Relaxed point defects in Ti19Sc2Al39 (Pmmm)

Each is one defect in a periodic cell, named by the atoms that it adds and removes. Nearby atoms may have rearranged, and its site needn't be the most stable one. Unless it was free, the lattice is the bulk crystal's, which may come from another functional.

One interstitial H atom (Al78HSc4Ti38, net moment 4 μB), relaxed in r2SCAN with the lattice free:
121
Lattice="-3.9676 -3.9691 0 -7.9352 0 0 19.8381 0 -60.8936" pbc="T T T"
Al 9.919 -1.986 -58.768
Al 13.887 -1.986 -58.768
Sc 11.903 -0.002 -58.532
Sc 15.871 -0.002 -58.532
Al 11.903 -1.984 -56.524
Al 15.871 -1.988 -56.524
Al 13.885 -0.002 -56.525
Al 17.856 -0.002 -56.525
Ti 11.903 -0.002 -54.64
Ti 15.871 -0.002 -54.645
Al 9.919 -1.986 -54.448
Al 13.887 -1.986 -54.448
Al 7.936 -1.986 -52.584
Al 11.903 -1.986 -52.584
Ti 9.92 -0.002 -52.381
Ti 13.887 -0.002 -52.381
Al 9.919 -1.986 -50.5
Al 13.887 -1.986 -50.5
Al 11.903 -0.002 -50.5
Al 15.871 -0.002 -50.5
Ti 9.919 -0.002 -48.619
Ti 13.887 -0.002 -48.619
Al 7.936 -1.986 -48.421
Al 11.903 -1.986 -48.421
Al 7.936 -0.002 -46.555
Al 11.903 -0.002 -46.555
Ti 5.952 -1.986 -46.356
Ti 9.919 -1.986 -46.356
Al 7.936 -1.986 -44.475
Al 11.903 -1.986 -44.475
Al 9.919 -0.002 -44.475
Al 13.887 -0.002 -44.475
Ti 5.952 -1.986 -42.594
Ti 9.919 -1.986 -42.594
Al 7.936 -0.002 -42.395
Al 11.903 -0.002 -42.395
Al 5.952 -0.002 -40.531
Al 9.919 -0.002 -40.531
Ti 3.968 -1.986 -40.328
Ti 7.936 -1.986 -40.328
Al 7.936 -0.002 -38.452
Al 11.903 -0.002 -38.452
Al 5.952 -1.986 -38.45
Al 9.919 -1.986 -38.45
Ti 3.968 -1.986 -36.573
Ti 7.936 -1.986 -36.573
Al 5.952 -0.002 -36.374
Al 9.919 -0.002 -36.374
Al 1.984 -1.986 -34.506
Al 5.952 -1.986 -34.506
Ti 3.968 -0.002 -34.309
Ti 7.936 -0.002 -34.309
Al 3.968 -1.986 -32.433
Al 7.936 -1.986 -32.433
Al 5.952 -0.002 -32.435
Al 9.919 -0.002 -32.435
Al 1.984 -1.986 -30.454
Al 5.952 -1.986 -30.454
Ti 3.968 -0.002 -30.454
Ti 7.936 -0.002 -30.454
Al 0 -1.986 -28.474
Al 3.968 -1.986 -28.474
Al 1.984 -0.002 -28.472
Al 5.952 -0.002 -28.472
Ti 3.968 -0.002 -26.598
Ti 7.936 -0.002 -26.598
Al 1.984 -1.986 -26.401
Al 5.952 -1.986 -26.401
Al 1.984 -0.002 -24.533
Al 5.952 -0.002 -24.533
Ti 0 -1.986 -24.335
Ti 3.968 -1.986 -24.335
Al -1.983 -1.986 -22.458
Al 1.984 -1.986 -22.458
Al 0 -0.002 -22.455
Al 3.968 -0.002 -22.455
Ti 0 -1.986 -20.579
Ti 3.968 -1.986 -20.579
Al 1.984 -0.002 -20.376
Al 5.952 -0.002 -20.376
Al 0 -0.002 -18.512
Al 3.968 -0.002 -18.512
Ti -1.983 -1.986 -18.313
Ti 1.984 -1.986 -18.313
Al -3.967 -1.986 -16.432
Al 0 -1.986 -16.432
Al -1.983 -0.002 -16.432
Al 1.984 -0.002 -16.432
Ti -1.983 -1.986 -14.551
Ti 1.984 -1.986 -14.551
Al 0 -0.002 -14.352
Al 3.968 -0.002 -14.352
Al -3.967 -1.986 -12.486
Al 0 -1.986 -12.486
Ti -1.984 -0.002 -12.288
Ti 1.984 -0.002 -12.288
Al -5.951 -1.986 -10.407
Al -1.983 -1.986 -10.407
Al -3.967 -0.002 -10.407
Al 0 -0.002 -10.407
Ti -1.983 -0.002 -8.526
Ti 1.984 -0.002 -8.526
Al -3.967 -1.986 -8.323
Al 0 -1.986 -8.323
Al -5.951 -1.986 -6.459
Al -1.983 -1.986 -6.459
Ti -3.967 -0.002 -6.262
Ti 0 -0.002 -6.267
Al -7.935 -1.984 -4.383
Al -3.967 -1.988 -4.383
Al -5.953 -0.002 -4.382
Al -1.982 -0.002 -4.382
Sc -3.967 -0.002 -2.375
Sc 0 -0.002 -2.375
Al -5.951 -1.986 -2.139
Al -1.983 -1.986 -2.139
Ti -7.935 -2.006 -0.007
Ti -3.967 -1.966 -0.007
Ti -5.923 -0.002 -0.007
Ti -2.011 -0.002 -0.007
H 0 -0.002 -0.007
